Relaxed structures from a DFT study of Al(CH3CH(CH2)CH3) adsorbed on Al/Sc-terminated Al3Sc(111) precovered with 13.8 Al per nm²

They can include metastable forms and reference structures, such as a clean host or a free molecule. Learned potentials proposed many of the starting structures, and made any amorphous part.

A slab (Al65C4H9Sc16), relaxed in rev-vdW-DF2 with the first 32 atoms held:
94
Lattice="11.5808 0 0 -5.7904 10.0292 0 0 0 30" pbc="T T F"
Sc 0 0 6
Al 2.895 0 6
Sc 5.79 0 6
Al 8.686 0 6
Al -1.448 2.507 6
Al 1.448 2.507 6
Al 4.343 2.507 6
Al 7.238 2.507 6
Sc -2.895 5.015 6
Al 0 5.015 6
Sc 2.895 5.015 6
Al 5.79 5.015 6
Al -4.343 7.522 6
Al -1.448 7.522 6
Al 1.448 7.522 6
Al 4.343 7.522 6
Al 1.448 0.836 8.364
Al 4.343 0.836 8.364
Al 7.238 0.836 8.364
Al 10.133 0.836 8.364
Sc 0 3.343 8.364
Al 2.895 3.343 8.364
Sc 5.79 3.343 8.364
Al 8.686 3.343 8.364
Al -1.448 5.85 8.364
Al 1.448 5.85 8.364
Al 4.343 5.85 8.364
Al 7.238 5.85 8.364
Sc -2.895 8.358 8.364
Al 0 8.358 8.364
Sc 2.895 8.358 8.364
Al 5.79 8.358 8.364
Al -0.004 1.693 10.74
Sc 2.892 1.675 10.727
Al 5.786 1.688 10.736
Sc 8.68 1.674 10.736
Al -1.449 4.182 10.742
Al 1.428 4.178 10.746
Al 4.34 4.18 10.722
Al 7.221 4.174 10.736
Al -2.896 6.702 10.75
Al 2.886 6.703 10.746
Sc 5.785 6.687 10.726
Al -4.338 9.191 10.734
Al -1.462 9.185 10.75
Al 1.444 9.193 10.742
Al 4.322 9.186 10.74
Sc -0.008 6.69 10.81
Sc 11.572 0.007 13.041
Sc 2.891 5.018 13.046
Sc 5.78 0.018 13.065
Sc 8.663 5.015 13.065
Al 2.889 0.009 13.151
Al 8.678 0.006 13.153
Al 1.443 2.51 13.165
Al 4.336 2.514 13.159
Al 7.23 2.512 13.191
Al 10.127 2.512 13.155
Al 5.781 5.019 13.16
Al 4.341 7.524 13.162
Al 7.227 7.524 13.15
Al -0.011 5.013 13.27
Al -1.462 7.531 13.293
Al 1.444 7.534 13.264
Al 1.467 0.868 15.496
Al 4.281 0.893 15.523
Al 7.294 0.884 15.534
Al 10.131 0.852 15.53
Al 2.89 3.269 15.502
Al 8.666 3.269 15.532
Al 4.404 5.901 15.504
Al 7.15 5.876 15.522
Al 5.783 8.333 15.498
Al -1.639 5.773 15.591
Al 1.611 5.774 15.575
Al -0.012 8.546 15.593
Al 0.038 3.291 15.683
Al 5.819 3.324 15.685
Al -2.923 8.381 15.674
Al 2.983 8.377 15.659
Al -0.017 6.671 17.403
H 2.608 7.451 18.613
H 2.123 4.912 18.684
C 0 6.641 19.395
H -0.717 5.861 19.707
C 2.372 7.501 19.692
H -0.431 7.606 19.719
C 1.921 5.022 19.765
H 1.981 8.508 19.903
H 1.211 4.232 20.053
C 1.364 6.414 20.071
H 3.319 7.379 20.24
H 2.867 4.844 20.299
H 1.206 6.476 21.166

A slab (Al65C4H9Sc16), relaxed in rev-vdW-DF2 with the first 32 atoms held:
94
Lattice="11.5808 0 0 -5.7904 10.0292 0 0 0 30" pbc="T T F"
Sc 0 0 6
Al 2.895 0 6
Sc 5.79 0 6
Al 8.686 0 6
Al -1.448 2.507 6
Al 1.448 2.507 6
Al 4.343 2.507 6
Al 7.238 2.507 6
Sc -2.895 5.015 6
Al 0 5.015 6
Sc 2.895 5.015 6
Al 5.79 5.015 6
Al -4.343 7.522 6
Al -1.448 7.522 6
Al 1.448 7.522 6
Al 4.343 7.522 6
Al 1.448 0.836 8.364
Al 4.343 0.836 8.364
Al 7.238 0.836 8.364
Al 10.133 0.836 8.364
Sc 0 3.343 8.364
Al 2.895 3.343 8.364
Sc 5.79 3.343 8.364
Al 8.686 3.343 8.364
Al -1.448 5.85 8.364
Al 1.448 5.85 8.364
Al 4.343 5.85 8.364
Al 7.238 5.85 8.364
Sc -2.895 8.358 8.364
Al 0 8.358 8.364
Sc 2.895 8.358 8.364
Al 5.79 8.358 8.364
Al -0.005 1.689 10.735
Sc 2.89 1.675 10.735
Al 5.787 1.693 10.74
Sc 8.682 1.676 10.727
Al -1.452 4.181 10.724
Al 1.431 4.174 10.735
Al 4.342 4.181 10.742
Al 7.221 4.178 10.748
Al -2.903 6.701 10.748
Sc -0.005 6.686 10.727
Al 2.896 6.702 10.748
Al -4.345 9.192 10.741
Al -1.468 9.185 10.74
Al 1.452 9.19 10.734
Al 4.328 9.184 10.748
Sc 5.785 6.689 10.81
Sc 5.781 0.004 13.041
Sc -0.012 0.021 13.057
Al 8.678 0.01 13.148
Sc 2.872 5.014 13.062
Sc 8.678 5.019 13.057
Al 1.435 7.523 13.149
Al 2.888 0.004 13.154
Al 1.439 2.513 13.19
Al 4.335 2.511 13.154
Al 7.233 2.508 13.165
Al 10.125 2.515 13.159
Al -0.011 5.018 13.16
Al -1.452 7.525 13.165
Al 5.778 5.015 13.278
Al -4.348 7.532 13.273
Al 4.325 7.532 13.276
Al 4.332 0.833 15.528
Al 1.502 0.888 15.531
Al 7.261 0.852 15.498
Al 10.072 0.896 15.517
Al 2.88 3.269 15.532
Al 8.677 3.262 15.506
Al -1.384 5.895 15.506
Al 1.368 5.875 15.521
Al -0.01 8.327 15.497
Al 4.169 5.768 15.581
Al 7.393 5.751 15.616
Al 5.769 8.555 15.563
Al 0.033 3.326 15.685
Al 5.824 3.259 15.671
Al -2.82 8.358 15.677
Al 2.871 8.37 15.66
Al 5.758 6.729 17.401
H 3.118 7.361 18.66
H 4.819 9.313 18.684
C 5.788 6.742 19.391
H 5.662 5.692 19.712
H 6.81 7.037 19.689
C 3.318 7.22 19.739
C 4.973 9.12 19.761
H 3.141 6.158 19.969
H 5.998 9.436 20.011
C 4.748 7.641 20.083
H 2.579 7.82 20.292
H 4.272 9.761 20.317
H 4.875 7.516 21.177

A slab (Al65C4H9Sc16), relaxed in rev-vdW-DF2 with the first 32 atoms held:
94
Lattice="11.5808 0 0 -5.7904 10.0292 0 0 0 30" pbc="T T F"
Sc 0 0 6
Al 2.895 0 6
Sc 5.79 0 6
Al 8.686 0 6
Al -1.448 2.507 6
Al 1.448 2.507 6
Al 4.343 2.507 6
Al 7.238 2.507 6
Sc -2.895 5.015 6
Al 0 5.015 6
Sc 2.895 5.015 6
Al 5.79 5.015 6
Al -4.343 7.522 6
Al -1.448 7.522 6
Al 1.448 7.522 6
Al 4.343 7.522 6
Al 1.448 0.836 8.364
Al 4.343 0.836 8.364
Al 7.238 0.836 8.364
Al 10.133 0.836 8.364
Sc 0 3.343 8.364
Al 2.895 3.343 8.364
Sc 5.79 3.343 8.364
Al 8.686 3.343 8.364
Al -1.448 5.85 8.364
Al 1.448 5.85 8.364
Al 4.343 5.85 8.364
Al 7.238 5.85 8.364
Sc -2.895 8.358 8.364
Al 0 8.358 8.364
Sc 2.895 8.358 8.364
Al 5.79 8.358 8.364
Al -0.009 1.688 10.747
Sc 2.89 1.672 10.727
Al 5.79 1.687 10.749
Al -1.45 4.178 10.741
Al 1.427 4.171 10.74
Al 4.347 4.176 10.734
Al 7.223 4.17 10.749
Al -2.9 6.703 10.735
Sc -0.005 6.689 10.735
Al 2.892 6.708 10.74
Sc 5.787 6.691 10.728
Al -4.347 9.196 10.723
Al -1.464 9.189 10.736
Al 1.446 9.196 10.742
Al 4.324 9.193 10.748
Sc 8.677 1.675 10.81
Sc 2.887 5.02 13.041
Sc 5.768 0 13.066
Sc 11.574 0.004 13.051
Sc -2.906 5.035 13.059
Al 2.885 0.003 13.16
Al 1.446 2.51 13.162
Al 4.333 2.51 13.151
Al -0.007 5.021 13.151
Al 5.784 5.023 13.151
Al -1.455 7.527 13.189
Al 1.441 7.526 13.154
Al 4.339 7.524 13.165
Al 7.23 7.53 13.16
Al 8.674 0 13.275
Al -1.452 2.519 13.263
Al 7.222 2.516 13.289
Al 1.508 0.883 15.504
Al 4.257 0.859 15.522
Al 2.891 3.314 15.498
Al -1.391 5.9 15.528
Al 1.442 5.854 15.53
Al 4.368 5.87 15.496
Al 7.179 5.911 15.522
Al -0.017 8.28 15.532
Al 5.783 8.283 15.507
Al 7.056 0.744 15.594
Al 10.285 0.751 15.595
Al 8.675 3.54 15.572
Al 0.087 3.35 15.658
Al 5.773 3.354 15.68
Al -2.864 8.339 15.685
Al 2.934 8.282 15.675
Al 8.65 1.7 17.403
H -0.186 1.638 18.707
H -1.365 3.945 18.673
C 8.643 1.694 19.393
H 8.527 0.639 19.702
H 7.713 2.209 19.697
C -1.58 3.811 19.749
C -0.431 1.569 19.782
H 11.061 0.5 20.033
H -2.502 4.369 19.973
C 9.858 2.327 20.093
H 0.42 1.982 20.344
H -0.755 4.274 20.311
H 9.686 2.255 21.185

A slab (Al65C4H9Sc16), relaxed in rev-vdW-DF2 with the first 32 atoms held:
94
Lattice="11.5808 0 0 -5.7904 10.0292 0 0 0 30" pbc="T T F"
Sc 0 0 6
Al 2.895 0 6
Sc 5.79 0 6
Al 8.686 0 6
Al -1.448 2.507 6
Al 1.448 2.507 6
Al 4.343 2.507 6
Al 7.238 2.507 6
Sc -2.895 5.015 6
Al 0 5.015 6
Sc 2.895 5.015 6
Al 5.79 5.015 6
Al -4.343 7.522 6
Al -1.448 7.522 6
Al 1.448 7.522 6
Al 4.343 7.522 6
Al 1.448 0.836 8.364
Al 4.343 0.836 8.364
Al 7.238 0.836 8.364
Al 10.133 0.836 8.364
Sc 0 3.343 8.364
Al 2.895 3.343 8.364
Sc 5.79 3.343 8.364
Al 8.686 3.343 8.364
Al -1.448 5.85 8.364
Al 1.448 5.85 8.364
Al 4.343 5.85 8.364
Al 7.238 5.85 8.364
Sc -2.895 8.358 8.364
Al 0 8.358 8.364
Sc 2.895 8.358 8.364
Al 5.79 8.358 8.364
Al -0.003 1.694 10.74
Sc 2.892 1.677 10.727
Al 5.786 1.69 10.734
Sc 8.681 1.675 10.734
Al -1.45 4.182 10.742
Al 1.43 4.179 10.749
Al 4.338 4.182 10.724
Al 7.221 4.175 10.736
Al -2.896 6.702 10.75
Al 2.886 6.701 10.748
Sc 5.785 6.687 10.727
Al -4.338 9.191 10.733
Al -1.463 9.184 10.748
Al 1.445 9.192 10.741
Al 4.322 9.185 10.739
Sc -0.009 6.689 10.813
Sc 11.575 0.005 13.038
Sc 5.78 0.023 13.056
Al 8.68 0.008 13.15
Sc 2.886 5.021 13.058
Sc 8.662 5.013 13.065
Al 2.89 0.007 13.151
Al 1.445 2.509 13.164
Al 4.335 2.517 13.159
Al 7.231 2.512 13.189
Al 10.127 2.51 13.152
Al 5.779 5.019 13.16
Al 4.342 7.524 13.162
Al 7.23 7.525 13.152
Al -0.011 5.016 13.284
Al -1.464 7.532 13.289
Al 1.444 7.535 13.267
Al 1.483 0.844 15.491
Al 10.134 0.839 15.527
Al 4.288 0.899 15.519
Al 7.299 0.887 15.531
Al 2.884 3.269 15.507
Al 8.667 3.257 15.53
Al 4.401 5.905 15.508
Al 7.15 5.872 15.521
Al 5.803 8.33 15.494
Al -1.633 5.732 15.591
Al 1.597 5.777 15.624
Al 3 8.373 15.647
Al 0.013 8.567 15.564
Al 0.045 3.254 15.668
Al 5.819 3.326 15.682
Al -2.883 8.355 15.692
Al -0.083 6.739 17.399
H 2.279 8.117 18.531
H 0.121 9.124 19.291
C -0.133 6.978 19.368
C 2.051 8.243 19.605
H -1.201 6.971 19.653
H 0.324 6.101 19.861
C 0.543 8.272 19.86
H 2.535 9.174 19.94
H 2.521 7.402 20.142
C 0.253 8.514 21.345
H -0.829 8.572 21.534
H 0.711 9.452 21.695
H 0.657 7.69 21.955

A slab (Al65C4H9Sc16), relaxed in rev-vdW-DF2 with the first 32 atoms held:
94
Lattice="11.5808 0 0 -5.7904 10.0292 0 0 0 30" pbc="T T F"
Sc 0 0 6
Al 2.895 0 6
Sc 5.79 0 6
Al 8.686 0 6
Al -1.448 2.507 6
Al 1.448 2.507 6
Al 4.343 2.507 6
Al 7.238 2.507 6
Sc -2.895 5.015 6
Al 0 5.015 6
Sc 2.895 5.015 6
Al 5.79 5.015 6
Al -4.343 7.522 6
Al -1.448 7.522 6
Al 1.448 7.522 6
Al 4.343 7.522 6
Al 1.448 0.836 8.364
Al 4.343 0.836 8.364
Al 7.238 0.836 8.364
Al 10.133 0.836 8.364
Sc 0 3.343 8.364
Al 2.895 3.343 8.364
Sc 5.79 3.343 8.364
Al 8.686 3.343 8.364
Al -1.448 5.85 8.364
Al 1.448 5.85 8.364
Al 4.343 5.85 8.364
Al 7.238 5.85 8.364
Sc -2.895 8.358 8.364
Al 0 8.358 8.364
Sc 2.895 8.358 8.364
Al 5.79 8.358 8.364
Al 5.785 1.693 10.73
Sc 8.687 1.677 10.748
Al -1.445 4.179 10.721
Al 1.433 4.174 10.733
Al 4.336 4.181 10.733
Al 7.219 4.174 10.734
Al -2.904 6.709 10.733
Sc -0.003 6.693 10.747
Al 2.895 6.703 10.733
Al -1.467 9.189 10.723
Al 1.452 9.192 10.715
Al -0.003 1.681 10.763
Sc 2.881 1.671 10.764
Sc 5.786 6.695 10.762
Al -4.359 9.201 10.752
Al 4.338 9.195 10.759
Sc 2.884 5.024 13.032
Sc 8.67 5.025 13.015
Sc -0.01 10.023 13.003
Sc -0.011 0.02 13.119
Al 4.35 2.517 13.171
Al 7.206 2.522 13.162
Al 10.115 2.521 13.221
Al -0.005 4.979 13.152
Al 5.779 5.02 13.189
Al -4.346 7.53 13.213
Al -1.451 7.511 13.178
Al 1.447 7.516 13.162
Al 4.337 7.53 13.234
Al -2.876 9.996 13.172
Al 2.862 10.015 13.153
Al 1.448 2.517 13.261
Al 4.428 0.835 15.503
Al 9.809 0.766 15.539
Al 7.152 0.894 15.475
Al 2.949 3.31 15.539
Al 8.593 3.329 15.497
Al -1.385 5.721 15.481
Al 1.367 5.667 15.508
Al 7.217 5.851 15.543
Al 0.008 8.235 15.505
Al 1.758 0.733 15.58
Al 4.357 5.837 15.556
Al 2.815 8.171 15.625
Al 5.763 8.302 15.637
Al 5.804 3.362 15.713
Al -2.747 8.188 15.662
Al 0.039 2.947 15.779
Al -0.031 0.33 17.385
H 9.238 1.869 18.593
H 3.192 9.33 18.573
C -0.085 0.34 19.38
H 0.572 1.169 19.702
C 9.445 1.808 19.677
C 3.406 9.329 19.658
H -5.383 9.436 19.708
H -1.49 2.66 19.942
H 3.871 8.362 19.905
C 10.107 0.473 20.027
H 8.486 1.929 20.204
H 2.441 9.39 20.183
H 10.248 0.45 21.126

A slab (Al64Sc16), relaxed in rev-vdW-DF2 with the first 32 atoms held:
80
Lattice="11.5808 0 0 -5.7904 10.0292 0 0 0 30" pbc="T T F"
Sc 0 0 6
Al 2.895 0 6
Sc 5.79 0 6
Al 8.686 0 6
Al -1.448 2.507 6
Al 1.448 2.507 6
Al 4.343 2.507 6
Al 7.238 2.507 6
Sc -2.895 5.015 6
Al 0 5.015 6
Sc 2.895 5.015 6
Al 5.79 5.015 6
Al -4.343 7.522 6
Al -1.448 7.522 6
Al 1.448 7.522 6
Al 4.343 7.522 6
Al 1.448 0.836 8.364
Al 4.343 0.836 8.364
Al 7.238 0.836 8.364
Al 10.133 0.836 8.364
Sc 0 3.343 8.364
Al 2.895 3.343 8.364
Sc 5.79 3.343 8.364
Al 8.686 3.343 8.364
Al -1.448 5.85 8.364
Al 1.448 5.85 8.364
Al 4.343 5.85 8.364
Al 7.238 5.85 8.364
Sc -2.895 8.358 8.364
Al 0 8.358 8.364
Sc 2.895 8.358 8.364
Al 5.79 8.358 8.364
Al -0.002 1.691 10.745
Sc 2.89 1.675 10.749
Al 5.787 1.691 10.743
Sc 8.681 1.674 10.747
Al -1.445 4.177 10.735
Al 1.429 4.171 10.745
Al 4.345 4.178 10.736
Al 7.22 4.172 10.743
Al -2.898 6.705 10.743
Sc -0.005 6.689 10.747
Al 2.893 6.705 10.744
Al -4.341 9.192 10.736
Al -1.466 9.186 10.743
Al 1.451 9.192 10.735
Al 4.325 9.186 10.744
Sc 5.785 6.689 10.75
Sc 5.78 0.006 13.052
Sc 11.57 0.006 13.057
Sc 2.884 5.021 13.057
Sc 8.675 5.021 13.055
Al 2.89 0.001 13.183
Al 8.68 0.001 13.183
Al 1.434 2.515 13.198
Al 4.339 2.511 13.183
Al 7.224 2.515 13.195
Al 10.129 2.511 13.18
Al -0.006 5.016 13.18
Al 5.785 5.016 13.183
Al -1.461 7.53 13.195
Al 1.444 7.526 13.183
Al 4.329 7.53 13.198
Al 7.234 7.526 13.183
Al 1.472 0.86 15.535
Al 7.263 0.861 15.53
Al 2.886 3.309 15.536
Al 8.677 3.308 15.53
Al -1.422 5.876 15.53
Al 4.367 5.874 15.537
Al -0.01 8.323 15.53
Al 5.781 8.324 15.538
Al 4.319 0.849 15.55
Al 10.108 0.85 15.552
Al 1.422 5.865 15.552
Al 7.215 5.863 15.55
Al 0.031 3.325 15.689
Al 5.82 3.328 15.695
Al -2.868 8.34 15.695
Al 2.927 8.339 15.694
